Relaxed point defects in ZrSc2Sb3IrPt2 (Imm2)

Each is one defect in a periodic cell, named by the atoms that it adds and removes. Nearby atoms may have rearranged, and its site needn't be the most stable one. Unless it was free, the lattice is the bulk crystal's, which may come from another functional.

Sb in place of one Ir atom (Ir5Pt12Sb19Sc12Zr6, charge +1, atomic moments summing to 0.7 μB), relaxed in r2SCAN:
54
Lattice="-6.7187 -6.7369 -3.1742 -8.9583 0 6.3484 -2.2396 6.7369 -9.5226" pbc="T T T"
Zr -8.981 0.005 -12.673
Sb -8.957 -0.003 -9.577
Sc -6.716 2.22 -9.554
Sb -4.528 4.486 -9.482
Sb -13.118 -0.004 -9.41
Pt -8.957 -2.213 -7.958
Pt -8.953 2.209 -7.952
Pt -4.475 2.214 -7.949
Zr -8.957 0.009 -6.363
Sc -4.43 4.455 -6.378
Sb -11.181 -2.253 -6.32
Sb -6.753 -2.228 -6.341
Zr -13.43 -0.013 -6.334
Sb -11.216 2.232 -6.317
Sb -6.685 2.229 -6.336
Sc -8.962 4.229 -6.146
Ir -15.68 0 -4.82
Ir -11.196 -0.005 -4.816
Ir -6.722 -0.001 -4.829
Pt -6.766 -4.453 -4.717
Pt -11.253 4.466 -4.707
Pt -6.683 4.482 -4.731
Sb -9.021 -4.487 -3.153
Sc -15.671 -2.224 -3.207
Sc -11.21 -2.215 -3.215
Sc -6.732 -2.208 -3.224
Sb -13.444 0.004 -3.225
Sb -8.96 0.005 -3.219
Sb -4.498 0.001 -3.23
Sc -11.21 2.204 -3.189
Sc -6.724 2.218 -3.224
Sc -2.281 2.287 -3.217
Sb -8.975 4.485 -3.117
Pt -13.444 -2.196 -1.604
Pt -9.01 -2.198 -1.632
Pt -4.443 -2.214 -1.633
Pt -9.006 2.214 -1.622
Pt -4.452 2.205 -1.635
Sb -6.715 -2.343 -0.148
Sb -6.715 2.35 -0.132
Sc -8.909 -4.46 -0.045
Sb -11.155 -2.216 0.01
Zr -13.424 -0.011 -0.02
Zr -4.651 -0.009 0.043
Sb -11.176 2.237 0.012
Zr -8.769 0.012 0.061
Sc -13.448 -4.247 0.175
Ir -11.21 0.003 1.5
Ir -2.241 0.004 1.507
Pt -11.177 -4.488 1.599
Sb -6.795 -0.015 2.266
Sc -11.235 -2.274 3.142
Sb -13.449 -4.498 3.221
Sb -9.359 0.009 3.365

Sb in place of one Ir atom (Ir5Pt12Sb19Sc12Zr6, charge -1, atomic moments summing to 0.7 μB), loosely relaxed in r2SCAN:
54
Lattice="-6.7187 -6.7369 -3.1742 -8.9583 0 6.3484 -2.2396 6.7369 -9.5226" pbc="T T T"
Sb -8.941 -0.024 -9.616
Sc -6.737 2.221 -9.571
Sb -4.505 4.466 -9.534
Sb -12.609 -0.019 -9.05
Pt -8.985 -2.253 -7.969
Pt -8.948 2.177 -7.966
Pt -4.501 2.19 -7.983
Sb -6.81 -2.221 -6.353
Zr -9.001 -0.015 -6.389
Zr -4.527 -0.019 -6.389
Sc -8.975 4.448 -6.389
Sc -4.408 4.375 -6.415
Sb -11.216 -2.306 -6.313
Zr -13.436 -0.008 -6.312
Sb -6.736 2.232 -6.343
Sb -11.192 2.263 -6.32
Pt -6.815 -4.48 -4.763
Ir -15.69 -0.008 -4.843
Ir -11.22 -0.024 -4.827
Ir -6.767 -0.01 -4.841
Pt -11.227 4.511 -4.791
Pt -6.739 4.384 -4.716
Sb -9.027 -4.498 -3.156
Sc -11.245 -2.255 -3.22
Sc -15.699 -2.242 -3.244
Sc -6.764 -2.231 -3.209
Sb -13.465 -0.008 -3.244
Sb -9.004 0 -3.232
Sb -4.545 -0.017 -3.234
Sc -11.229 2.218 -3.24
Sc -6.761 2.185 -3.198
Sc -2.305 2.205 -3.207
Sb -8.993 4.484 -3.191
Pt -13.483 -2.197 -1.653
Pt -9.036 2.231 -1.659
Pt -9.023 -2.201 -1.636
Pt -4.491 -2.25 -1.635
Pt -4.519 2.188 -1.591
Sc -8.875 -4.41 -0.049
Sb -11.195 -2.215 -0.001
Sb -6.74 -2.25 -0.029
Zr -4.544 -0.046 0.036
Sb -11.203 2.215 -0.011
Sb -6.832 2.228 -0.036
Zr -8.863 0.007 0.073
Sc -13.511 -4.132 0.2
Ir -2.169 -0.032 1.429
Ir -11.299 0.008 1.486
Pt -11.199 -4.372 1.671
Sb -6.018 0.242 2.392
Sc -11.244 -2.19 3.146
Sb -9.099 0.014 3.066
Sb -13.465 -4.494 3.202
Zr -8.97 0.006 6.263

Sb in place of one Ir atom (Ir5Pt12Sb19Sc12Zr6, charge -3, atomic moments summing to 0.7 μB), relaxed in r2SCAN:
54
Lattice="-6.7187 -6.7369 -3.1742 -8.9583 0 6.3484 -2.2396 6.7369 -9.5226" pbc="T T T"
Sb -8.93 -0.037 -9.589
Sc -6.725 2.221 -9.543
Sb -4.531 4.486 -9.507
Sb -13.028 -0.08 -9.396
Pt -8.961 -2.253 -7.967
Pt -4.486 2.203 -7.958
Ir -4.382 6.699 -8.01
Pt -8.94 2.138 -7.939
Sc -8.968 4.534 -6.456
Zr -13.413 -0.031 -6.363
Zr -8.978 -0.031 -6.358
Zr -4.513 -0.005 -6.365
Sc -4.406 4.413 -6.39
Sb -11.195 -2.299 -6.327
Sb -6.802 -2.222 -6.332
Sb -11.164 2.241 -6.307
Sb -6.729 2.233 -6.325
Ir -15.672 -0.034 -4.844
Ir -11.209 -0.039 -4.83
Ir -6.764 -0.01 -4.822
Pt -6.797 -4.47 -4.706
Pt -6.699 4.432 -4.733
Pt -11.243 4.456 -4.75
Sc -15.673 -2.258 -3.246
Sc -11.221 -2.254 -3.205
Sc -6.76 -2.219 -3.159
Sb -13.456 0.009 -3.25
Sb -8.994 -0.026 -3.181
Sb -4.547 -0.025 -3.186
Sc -11.226 2.199 -3.215
Sc -6.745 2.193 -3.205
Sc -2.278 2.212 -3.206
Sb -8.984 4.468 -3.209
Sb -9.034 -4.543 -3.139
Pt -9.045 2.234 -1.682
Pt -9.003 -2.275 -1.646
Pt -4.495 -2.27 -1.61
Pt -13.454 -2.151 -1.636
Pt -4.452 2.208 -1.634
Sb -6.764 2.375 -0.153
Sc -8.897 -4.487 -0.03
Sb -6.733 -2.323 0.002
Sb -11.101 -2.18 0.023
Sb -11.163 2.178 0.01
Zr -8.581 0.011 0.225
Zr -4.759 -0.011 0.152
Sc -13.447 -3.965 0.326
Ir -11.355 -0.008 1.533
Pt -11.12 -4.498 1.639
Sb -6.6 0.451 2.28
Sb -13.441 -4.521 3.239
Sc -11.272 -2.262 3.151
Sb -9.288 -0.057 3.208
Zr -8.969 -0.014 6.297

Sb in place of one Ir atom (Ir5Pt12Sb19Sc12Zr6, charge -5, atomic moments summing to 0.6 μB), loosely relaxed in r2SCAN:
54
Lattice="-6.7187 -6.7369 -3.1742 -8.9583 0 6.3484 -2.2396 6.7369 -9.5226" pbc="T T T"
Sb -8.94 -0.041 -9.618
Sc -6.753 2.242 -9.58
Sb -4.536 4.487 -9.51
Sb -12.649 0.001 -9.071
Pt -8.952 -2.254 -7.967
Pt -8.926 2.118 -7.958
Pt -4.501 2.216 -7.962
Zr -8.994 -0.027 -6.364
Zr -4.524 0.016 -6.371
Sc -9.095 4.375 -6.432
Sc -4.4 4.4 -6.395
Sb -11.209 -2.277 -6.334
Sb -6.779 -2.222 -6.327
Zr -13.434 -0.008 -6.34
Sb -11.235 2.238 -6.324
Sb -6.739 2.234 -6.331
Ir -15.695 -0.003 -4.861
Ir -11.214 -0.014 -4.813
Ir -6.782 -0.005 -4.825
Pt -6.794 -4.449 -4.729
Pt -6.748 4.39 -4.722
Pt -11.261 4.478 -4.744
Sb -9.035 -4.507 -3.158
Sc -15.683 -2.242 -3.244
Sc -11.254 -2.241 -3.209
Sc -6.775 -2.209 -3.16
Sb -13.476 0.026 -3.247
Sb -9.003 0 -3.164
Sb -4.562 -0.003 -3.225
Sc -11.232 2.22 -3.207
Sc -6.768 2.194 -3.179
Sc -2.277 2.216 -3.213
Sb -8.996 4.491 -3.209
Pt -4.461 -2.274 -1.67
Pt -9.058 -2.247 -1.682
Pt -9.04 2.283 -1.684
Pt -13.47 -2.131 -1.621
Pt -4.474 2.249 -1.641
Zr -4.621 -0.03 -0.067
Sb -6.8 2.317 -0.065
Sc -8.878 -4.396 -0.031
Sc -13.55 -4.282 0.021
Sb -6.758 -2.291 -0.05
Sb -11.162 -2.166 0.01
Sb -11.138 2.174 0.01
Zr -8.455 -0.012 0.347
Ir -11.384 0.019 1.549
Ir -2.17 -0.017 1.457
Pt -11.238 -4.379 1.614
Sb -6.104 0.067 2.238
Sb -13.456 -4.492 3.148
Sc -11.231 -2.192 3.126
Sb -9.152 0.016 3.114
Zr -8.981 0.009 6.267

Sb in place of one Pt atom (Ir6Pt11Sb19Sc12Zr6, charge +1), loosely relaxed in r2SCAN:
54
Lattice="-6.7187 -6.7369 -3.1742 -8.9583 0 6.3484 -2.2396 6.7369 -9.5226" pbc="T T T"
Sb -8.986 -0.188 -9.776
Sc -6.786 2.278 -9.627
Sb -4.498 4.486 -9.527
Pt -8.974 -2.261 -7.945
Pt -4.55 2.243 -7.948
Sb -8.96 1.925 -7.633
Sc -4.479 4.536 -6.394
Sc -8.932 4.589 -6.377
Sb -11.246 -2.271 -6.313
Sb -6.675 -2.278 -6.331
Zr -13.448 0.001 -6.339
Zr -8.966 -0.328 -6.097
Sb -11.395 2.244 -6.104
Sb -6.544 2.271 -6.119
Ir -15.654 0.027 -4.855
Pt -6.702 -4.505 -4.786
Ir -6.682 -0.02 -4.753
Pt -11.173 4.543 -4.764
Ir -11.251 -0.042 -4.72
Pt -6.733 4.563 -4.748
Sb -8.946 -4.465 -3.185
Sc -15.674 -2.23 -3.201
Sc -11.209 -2.235 -3.175
Sc -6.709 -2.213 -3.214
Sb -13.496 0.008 -3.181
Sb -4.441 0.025 -3.218
Sc -2.228 2.233 -3.201
Sb -8.96 4.48 -3.151
Sb -8.972 0.029 -3.144
Sc -11.23 2.233 -3.12
Sc -6.714 2.23 -3.122
Pt -4.411 -2.201 -1.668
Pt -13.439 -2.223 -1.581
Pt -9 -2.215 -1.626
Pt -4.471 2.243 -1.591
Pt -8.963 2.252 -1.573
Sb -11.167 -6.707 -0.054
Sc -8.862 -4.485 -0.097
Sb -6.686 -2.124 -0.128
Sc -13.395 -4.513 -0.014
Sb -11.176 -2.249 0.021
Zr -13.418 -0.01 0.004
Zr -8.941 0.014 -0.013
Zr -4.478 0.03 -0.038
Sb -11.217 2.25 0.009
Sb -6.717 2.267 0.035
Ir -11.174 0.013 1.516
Ir -2.291 0.015 1.468
Pt -11.135 -4.5 1.56
Ir -6.708 0.043 1.562
Sc -11.176 -2.186 3.121
Sb -8.953 0.017 3.109
Sb -13.419 -4.467 3.156
Zr -8.95 0.009 6.279

Sb in place of one Pt atom (Ir6Pt11Sb19Sc12Zr6, charge -1), loosely relaxed in r2SCAN:
54
Lattice="-6.7187 -6.7369 -3.1742 -8.9583 0 6.3484 -2.2396 6.7369 -9.5226" pbc="T T T"
Zr -8.932 0.033 -12.671
Sb -8.895 -0.052 -9.581
Sc -6.799 2.196 -9.487
Sb -4.493 4.475 -9.479
Pt -8.921 -2.278 -7.953
Pt -4.408 2.201 -7.968
Sb -9.773 2.55 -7.38
Zr -13.464 -0.092 -6.382
Zr -8.909 0.048 -6.434
Sb -6.623 2.202 -6.387
Sc -4.422 4.478 -6.385
Sb -11.135 -2.267 -6.341
Sb -6.696 -2.256 -6.344
Sc -8.936 4.797 -6.158
Sb -11.915 2.245 -5.791
Pt -6.699 -4.509 -4.788
Ir -11.142 -0.108 -4.789
Ir -15.618 -0.024 -4.829
Ir -6.673 -0.032 -4.818
Pt -6.649 4.466 -4.765
Pt -11.203 4.632 -4.652
Sb -8.92 -0.009 -3.264
Sb -8.93 -4.494 -3.187
Sc -15.628 -2.253 -3.201
Sc -11.153 -2.251 -3.209
Sc -6.682 -2.221 -3.227
Sb -13.411 -0.03 -3.211
Sb -4.443 0.005 -3.246
Sc -6.656 2.199 -3.238
Sc -2.2 2.218 -3.222
Sc -11.141 2.21 -3.087
Sb -8.938 4.441 -3.122
Pt -13.407 -2.244 -1.603
Pt -8.934 -2.222 -1.636
Pt -4.409 -2.215 -1.644
Pt -8.892 2.194 -1.596
Pt -4.435 2.215 -1.622
Sc -13.435 -4.528 -0.057
Sc -8.997 -4.506 -0.131
Sb -6.615 -2.249 -0.074
Sb -11.17 -2.264 0.006
Zr -13.387 -0.022 -0.022
Zr -8.892 -0.032 -0.041
Zr -4.441 -0.002 -0.034
Sb -11.145 2.231 0.014
Sb -6.668 2.248 -0.006
Pt -11.288 -4.54 1.489
Ir -11.152 -0.003 1.5
Ir -6.688 0.012 1.506
Ir -2.23 -0.018 1.513
Sc -11.217 -2.18 3.125
Sb -8.967 0.017 3.115
Sb -4.421 -0.005 3.113
Sb -13.446 -4.489 3.198

Sb in place of one Pt atom (Ir6Pt11Sb19Sc12Zr6, charge -3), loosely relaxed in r2SCAN:
54
Lattice="-6.7187 -6.7369 -3.1742 -8.9583 0 6.3484 -2.2396 6.7369 -9.5226" pbc="T T T"
Sb -8.943 -0.744 -10.032
Sc -6.722 2.248 -9.467
Sb -4.489 4.466 -9.498
Sb -9.23 1.513 -8.642
Pt -4.409 2.229 -7.9
Pt -8.938 -2.298 -7.833
Sc -8.969 4.344 -6.455
Sb -11.17 -2.212 -6.299
Sb -6.724 -2.193 -6.286
Zr -4.464 0.037 -6.299
Zr -13.361 0.063 -6.321
Zr -8.95 0.121 -6.277
Sb -6.728 2.266 -6.274
Sb -11.124 2.376 -6.318
Sc -4.548 4.445 -6.343
Ir -15.556 0.016 -4.848
Pt -6.705 -4.462 -4.748
Ir -11.179 0.015 -4.729
Ir -6.641 0.011 -4.715
Pt -6.701 4.542 -4.703
Pt -11.193 4.574 -4.708
Sc -15.565 -2.258 -3.16
Sc -11.173 -2.169 -3.176
Sb -13.425 0.029 -3.176
Sb -8.92 0.037 -3.174
Sb -4.439 0.032 -3.165
Sc -11.165 2.254 -3.185
Sc -6.687 2.267 -3.165
Sb -8.925 4.496 -3.16
Sb -8.947 -4.456 -3.147
Sc -6.696 -2.188 -3.136
Sc -2.221 2.231 -3.142
Pt -8.953 -2.167 -1.575
Pt -4.456 -2.178 -1.58
Pt -8.933 2.25 -1.554
Pt -4.469 2.281 -1.564
Pt -13.411 -2.19 -1.543
Sc -9.299 -4.45 -0.162
Sc -13.437 -4.468 0.024
Zr -8.934 0.02 0.027
Zr -4.512 0.046 0.001
Sb -11.223 -2.184 0.07
Sb -6.69 -2.19 0.108
Sb -11.165 2.243 0.073
Sb -6.69 2.298 0.057
Ir -2.369 -0.007 1.444
Pt -11.274 -4.47 1.632
Ir -11.179 0.016 1.585
Ir -6.748 0.095 1.577
Zr -15.661 -6.699 3.116
Sc -11.167 -2.228 3.203
Sb -8.939 0.011 3.154
Sb -4.532 -0.029 3.165
Sb -13.455 -4.451 3.267

Sb in place of one Pt atom (Ir6Pt11Sb19Sc12Zr6, charge -5), loosely relaxed in r2SCAN:
54
Lattice="-6.7187 -6.7369 -3.1742 -8.9583 0 6.3484 -2.2396 6.7369 -9.5226" pbc="T T T"
Sb -8.982 -0.747 -10.026
Sc -6.615 2.321 -9.49
Sb -4.471 4.489 -9.497
Sb -9.02 1.515 -8.597
Pt -4.368 2.222 -7.911
Pt -8.951 -2.315 -7.84
Sc -8.938 4.294 -6.52
Sc -4.595 4.425 -6.352
Sb -11.169 -2.201 -6.299
Sb -6.742 -2.212 -6.275
Zr -4.494 0.049 -6.29
Zr -13.373 0.07 -6.323
Sb -11.124 2.349 -6.334
Sb -6.786 2.293 -6.328
Zr -8.919 0.094 -6.224
Ir -15.57 0.016 -4.863
Pt -6.723 -4.473 -4.735
Ir -11.222 0.012 -4.721
Ir -6.649 -0.031 -4.675
Pt -11.195 4.562 -4.72
Pt -6.705 4.563 -4.692
Sc -15.59 -2.252 -3.168
Sc -11.203 -2.169 -3.182
Sb -13.443 0.025 -3.177
Sb -8.947 0.035 -3.158
Sb -4.429 0.022 -3.166
Sc -11.161 2.255 -3.195
Sc -6.687 2.257 -3.2
Sb -8.927 4.497 -3.17
Sb -8.967 -4.454 -3.115
Sc -6.712 -2.186 -3.12
Sc -2.226 2.227 -3.133
Pt -9.01 -2.171 -1.594
Pt -4.456 -2.175 -1.591
Pt -8.927 2.264 -1.562
Pt -4.47 2.28 -1.563
Pt -13.437 -2.194 -1.548
Sc -9.148 -4.421 -0.051
Sc -13.453 -4.469 0.018
Zr -8.945 0.029 0.019
Zr -4.52 0.033 0.006
Sb -6.698 2.305 0.044
Sb -11.239 -2.184 0.061
Sb -6.747 -2.188 0.102
Sb -11.154 2.229 0.074
Ir -2.362 0.008 1.465
Pt -11.282 -4.465 1.616
Ir -11.169 0.017 1.596
Ir -6.744 0.118 1.569
Sb -8.931 -0.001 3.149
Sc -11.166 -2.231 3.195
Sb -4.52 0.001 3.164
Sb -13.461 -4.449 3.254
Zr -8.943 0.032 6.286

Sb in place of one Pt atom (Ir6Pt11Sb19Sc12Zr6, charge -7), loosely relaxed in r2SCAN:
54
Lattice="-6.7187 -6.7369 -3.1742 -8.9583 0 6.3484 -2.2396 6.7369 -9.5226" pbc="T T T"
Zr -8.976 -0.031 -12.622
Sb -8.967 -0.163 -9.522
Sb -4.531 4.407 -9.457
Sc -6.67 2.025 -9.44
Sb -8.969 3.04 -8.502
Ir -4.52 6.646 -7.989
Pt -8.956 -2.377 -7.928
Pt -4.415 2.189 -7.891
Zr -8.989 0.659 -6.819
Sb -11.096 -2.181 -6.292
Sb -6.807 -2.208 -6.319
Zr -13.428 -0.027 -6.329
Sc -4.484 4.454 -6.317
Sb -6.773 6.666 -6.339
Sb -11.24 2.191 -6.24
Sb -6.687 2.175 -6.208
Sc -8.976 4.452 -6.225
Ir -15.647 -0.092 -4.833
Pt -6.755 -4.548 -4.723
Ir -6.586 -0.081 -4.724
Ir -11.322 -0.04 -4.702
Pt -11.257 4.522 -4.67
Pt -6.65 4.473 -4.672
Sb -8.975 -0.012 -3.377
Sc -6.722 -2.262 -3.267
Sc -15.683 -2.259 -3.171
Sc -11.23 -2.235 -3.178
Sb -13.449 -0.056 -3.158
Sb -4.431 -0.03 -3.156
Sc -11.196 2.189 -3.184
Sc -2.233 2.197 -3.151
Sb -8.95 -4.491 -3.062
Sc -6.688 2.142 -3.146
Sb -8.953 4.428 -3.148
Pt -4.37 -2.317 -1.605
Pt -9.096 -2.217 -1.642
Pt -8.982 2.208 -1.603
Pt -4.433 2.264 -1.567
Pt -13.461 -2.259 -1.536
Sb -6.718 -1.298 -0.656
Sc -13.48 -4.509 0.044
Sb -11.193 -2.297 0.048
Zr -9.017 0.05 0.02
Zr -4.426 0.058 0.021
Sb -11.193 2.209 0.046
Sb -6.721 2.27 0.046
Sc -9.026 -4.725 0.107
Zr -13.422 -0.042 0.051
Pt -11.3 -4.527 1.625
Ir -11.2 -0.042 1.59
Ir -6.749 0.114 1.685
Sc -11.161 -2.299 3.184
Sb -8.963 -0.039 3.188
Sb -13.484 -4.526 3.262

Sb in place of one Pt atom (Ir6Pt11Sb19Sc12Zr6, charge -2, atomic moments summing to 0.7 μB), loosely relaxed in r2SCAN:
54
Lattice="-6.7187 -6.7369 -3.1742 -8.9583 0 6.3484 -2.2396 6.7369 -9.5226" pbc="T T T"
Sb -8.948 -0.742 -10.027
Sc -6.683 2.246 -9.509
Sb -4.495 4.472 -9.496
Sb -9.186 1.539 -8.659
Pt -4.424 2.224 -7.899
Pt -8.939 -2.289 -7.822
Sc -8.965 4.362 -6.441
Sb -11.173 -2.207 -6.296
Sb -6.717 -2.202 -6.288
Zr -4.463 0.031 -6.301
Zr -13.374 0.058 -6.322
Zr -8.942 0.105 -6.295
Sb -11.149 2.344 -6.27
Sb -6.721 2.279 -6.259
Sc -4.546 4.445 -6.34
Ir -15.554 0.012 -4.852
Pt -6.703 -4.463 -4.746
Ir -11.175 0.018 -4.739
Ir -6.658 0.01 -4.729
Pt -6.706 4.549 -4.7
Pt -11.195 4.568 -4.711
Sb -8.943 -4.453 -3.156
Sc -15.569 -2.265 -3.164
Sc -11.171 -2.177 -3.167
Sb -13.418 0.021 -3.179
Sb -8.928 0.042 -3.18
Sb -4.45 0.031 -3.17
Sc -11.18 2.261 -3.161
Sc -6.688 2.262 -3.16
Sb -8.93 4.491 -3.16
Sc -6.702 -2.185 -3.144
Sc -2.221 2.232 -3.142
Pt -8.952 -2.165 -1.574
Pt -4.469 -2.183 -1.578
Pt -8.937 2.247 -1.557
Pt -4.469 2.283 -1.567
Pt -13.413 -2.191 -1.545
Sc -9.282 -4.471 -0.184
Sc -13.429 -4.466 0.03
Zr -8.938 0.027 0.026
Zr -4.514 0.051 -0.001
Sb -11.216 -2.191 0.072
Sb -6.694 -2.163 0.103
Sb -11.173 2.243 0.08
Sb -6.692 2.296 0.06
Ir -2.375 0 1.449
Pt -11.248 -4.47 1.636
Ir -11.18 0.014 1.588
Ir -6.743 0.096 1.587
Zr -15.662 -6.703 3.111
Sc -11.178 -2.223 3.208
Sb -8.939 0.013 3.154
Sb -4.533 -0.028 3.168
Sb -13.45 -4.454 3.255

Sb in place of one Pt atom (Ir6Pt11Sb19Sc12Zr6, charge -4, atomic moments summing to 0.7 μB), loosely relaxed in r2SCAN:
54
Lattice="-6.7187 -6.7369 -3.1742 -8.9583 0 6.3484 -2.2396 6.7369 -9.5226" pbc="T T T"
Sb -8.961 -0.744 -10.028
Sc -6.677 2.287 -9.47
Sb -4.481 4.478 -9.497
Sb -9.136 1.515 -8.613
Pt -4.39 2.227 -7.906
Pt -8.944 -2.31 -7.839
Sc -8.95 4.312 -6.495
Sb -11.168 -2.205 -6.299
Sb -6.733 -2.203 -6.282
Zr -4.477 0.043 -6.294
Zr -13.369 0.065 -6.321
Zr -8.932 0.1 -6.251
Sb -6.758 2.275 -6.303
Sb -11.125 2.362 -6.32
Sc -4.571 4.436 -6.346
Ir -15.563 0.015 -4.853
Pt -6.713 -4.468 -4.743
Ir -11.202 0.016 -4.723
Ir -6.641 -0.01 -4.695
Pt -11.193 4.568 -4.712
Pt -6.702 4.55 -4.698
Sc -15.576 -2.254 -3.164
Sc -11.187 -2.169 -3.179
Sb -13.435 0.029 -3.176
Sb -8.933 0.038 -3.168
Sb -4.434 0.027 -3.164
Sc -11.164 2.256 -3.188
Sc -6.687 2.263 -3.185
Sb -8.925 4.496 -3.167
Sb -8.956 -4.454 -3.134
Sc -6.704 -2.186 -3.131
Sc -2.222 2.227 -3.139
Pt -8.979 -2.168 -1.585
Pt -4.457 -2.175 -1.584
Pt -8.929 2.258 -1.558
Pt -4.469 2.282 -1.566
Pt -13.421 -2.191 -1.545
Sc -9.228 -4.437 -0.112
Sc -13.444 -4.469 0.021
Zr -8.939 0.026 0.023
Zr -4.516 0.042 0.003
Sb -6.693 2.302 0.05
Sb -11.229 -2.186 0.066
Sb -6.718 -2.184 0.102
Sb -11.159 2.235 0.072
Ir -2.365 0.002 1.454
Pt -11.278 -4.467 1.626
Ir -11.175 0.015 1.589
Ir -6.747 0.108 1.572
Zr -15.661 -6.702 3.115
Sc -11.167 -2.23 3.201
Sb -8.933 0.003 3.152
Sb -4.528 -0.015 3.164
Sb -13.458 -4.45 3.264

Sb in place of one Pt atom (Ir6Pt11Sb19Sc12Zr6, charge -6, atomic moments summing to 0.6 μB), loosely relaxed in r2SCAN:
54
Lattice="-6.7187 -6.7369 -3.1742 -8.9583 0 6.3484 -2.2396 6.7369 -9.5226" pbc="T T T"
Zr -8.97 -0.026 -12.618
Sb -8.971 -0.143 -9.527
Sc -6.656 2.037 -9.462
Sb -4.521 4.416 -9.459
Sb -8.964 2.986 -8.465
Pt -8.959 -2.358 -7.921
Pt -4.418 2.191 -7.891
Zr -8.979 0.513 -6.732
Sb -11.115 -2.198 -6.297
Sb -6.796 -2.218 -6.315
Zr -13.418 -0.02 -6.331
Zr -4.477 -0.038 -6.309
Sc -4.484 4.456 -6.325
Sb -6.766 6.676 -6.345
Sb -11.208 2.198 -6.24
Sb -6.706 2.181 -6.218
Sc -8.977 4.509 -6.227
Ir -15.634 -0.084 -4.84
Pt -6.75 -4.542 -4.722
Ir -6.606 -0.071 -4.719
Ir -11.3 -0.039 -4.717
Pt -11.255 4.529 -4.676
Pt -6.657 4.48 -4.684
Sc -6.724 -2.245 -3.253
Sb -8.974 -0.012 -3.345
Sc -15.69 -2.248 -3.174
Sc -11.233 -2.238 -3.186
Sb -13.44 -0.058 -3.167
Sb -4.431 -0.031 -3.171
Sc -11.198 2.189 -3.179
Sc -6.692 2.168 -3.164
Sc -2.234 2.206 -3.154
Sb -8.951 -4.487 -3.08
Sb -8.956 4.434 -3.148
Pt -4.37 -2.292 -1.617
Pt -9.098 -2.217 -1.642
Pt -8.976 2.208 -1.598
Pt -4.451 2.246 -1.572
Pt -13.462 -2.259 -1.545
Sb -6.727 -1.465 -0.529
Sc -13.47 -4.503 0.049
Sb -11.205 -2.285 0.047
Zr -9.021 0.048 0.007
Zr -4.436 0.053 0.012
Sb -6.728 2.27 0.043
Sc -9.036 -4.69 0.065
Sb -11.196 2.22 0.051
Ir -2.303 -0.077 1.516
Pt -11.274 -4.522 1.628
Ir -11.191 -0.028 1.578
Ir -6.757 0.121 1.674
Sc -11.157 -2.293 3.175
Sb -8.973 -0.028 3.185
Sb -13.476 -4.519 3.254

Pt in place of one Ir atom (Ir11Pt25Sb36Sc24Zr12, charge +1), loosely relaxed in r2SCAN:
108
Lattice="0 0 -12.6968 -13.4375 0 0 0 13.4737 0" pbc="T T T"
Zr -13.435 0.001 -12.692
Zr -8.955 0 -12.693
Zr -4.477 0.001 -12.693
Sb -11.197 2.254 -12.67
Sb -6.719 2.254 -12.672
Sb -2.24 2.255 -12.67
Sb -11.198 11.218 -12.67
Sb -6.719 11.218 -12.671
Sb -2.241 11.217 -12.669
Ir -11.194 0 -11.145
Ir -6.716 0 -11.148
Ir -2.237 0 -11.144
Pt -11.192 4.521 -11.091
Pt -6.719 4.511 -11.096
Pt -2.244 4.521 -11.091
Pt -11.192 8.953 -11.091
Pt -6.719 8.962 -11.096
Pt -2.244 8.953 -11.091
Sb -8.954 -0.001 -9.564
Sb -13.436 13.472 -9.563
Sb -4.481 13.472 -9.564
Sc -11.191 2.216 -9.525
Sc -6.718 2.22 -9.527
Sc -2.244 2.216 -9.525
Sb -8.953 4.474 -9.496
Sb -4.484 4.474 -9.496
Sb 0 4.454 -9.517
Zr -11.174 6.738 -9.524
Zr -6.716 6.737 -9.527
Zr -2.256 6.738 -9.523
Sb -8.953 8.998 -9.496
Sb -4.484 8.998 -9.497
Sb 0 9.018 -9.517
Sc -11.191 11.257 -9.525
Sc -6.718 11.254 -9.526
Sc -2.244 11.257 -9.524
Pt -13.434 6.737 -7.953
Ir -8.96 6.736 -7.986
Ir -4.47 6.736 -7.986
Pt -8.957 2.224 -7.921
Pt -4.479 2.224 -7.922
Pt 0.001 2.228 -7.917
Pt -4.479 11.25 -7.921
Pt 0.001 11.246 -7.916
Pt -8.958 11.25 -7.921
Sc -8.952 4.504 -6.352
Sc -4.484 4.504 -6.352
Sb -11.161 6.736 -6.369
Sb -6.717 6.735 -6.391
Sb -2.274 6.736 -6.368
Sc -8.951 8.969 -6.352
Sc -4.484 8.969 -6.352
Zr -13.435 0.001 -6.342
Zr -8.955 0 -6.342
Zr -4.478 0 -6.342
Sb -2.243 2.25 -6.322
Sb -11.194 2.25 -6.322
Sb -6.718 2.251 -6.321
Sc 0.001 4.492 -6.339
Sc 0.001 8.983 -6.339
Sb -11.194 11.222 -6.321
Sb -6.719 11.221 -6.321
Sb -2.244 11.222 -6.321
Ir -11.196 0 -4.799
Ir -6.716 -0.001 -4.798
Ir -2.236 -0.001 -4.799
Pt -11.204 4.51 -4.752
Pt -2.233 4.51 -4.751
Pt -11.203 8.964 -4.751
Pt -2.233 8.964 -4.751
Pt -6.718 4.512 -4.75
Pt -6.718 8.962 -4.749
Sc -11.197 2.222 -3.176
Sc -6.718 2.223 -3.176
Sc -2.239 2.222 -3.176
Zr -11.195 6.737 -3.166
Zr -6.716 6.737 -3.17
Zr -2.237 6.737 -3.166
Sc -11.197 11.252 -3.175
Sc -6.718 11.25 -3.175
Sc -2.24 11.251 -3.175
Sb -8.957 13.472 -3.213
Sb -4.478 13.472 -3.213
Sb 0.001 13.472 -3.214
Sb -8.959 4.48 -3.149
Sb -4.479 4.48 -3.149
Sb 0 4.48 -3.145
Sb -8.958 8.992 -3.149
Sb -4.479 8.992 -3.149
Sb 0 8.992 -3.146
Pt -8.959 2.226 -1.574
Pt -4.478 2.226 -1.573
Pt 0.001 2.226 -1.573
Ir -13.434 6.736 -1.623
Ir -8.959 6.736 -1.626
Ir -4.472 6.736 -1.626
Pt -8.959 11.248 -1.573
Pt -4.478 11.248 -1.572
Pt 0 11.247 -1.572
Sc -8.956 4.512 -0.004
Sc -4.48 4.512 -0.004
Sc 0.001 4.512 -0.007
Sb -11.197 6.735 -0.042
Sb -6.718 6.735 -0.043
Sb -2.238 6.735 -0.042
Sc -8.956 8.961 -0.004
Sc -4.48 8.961 -0.004
Sc 0.001 8.961 -0.008
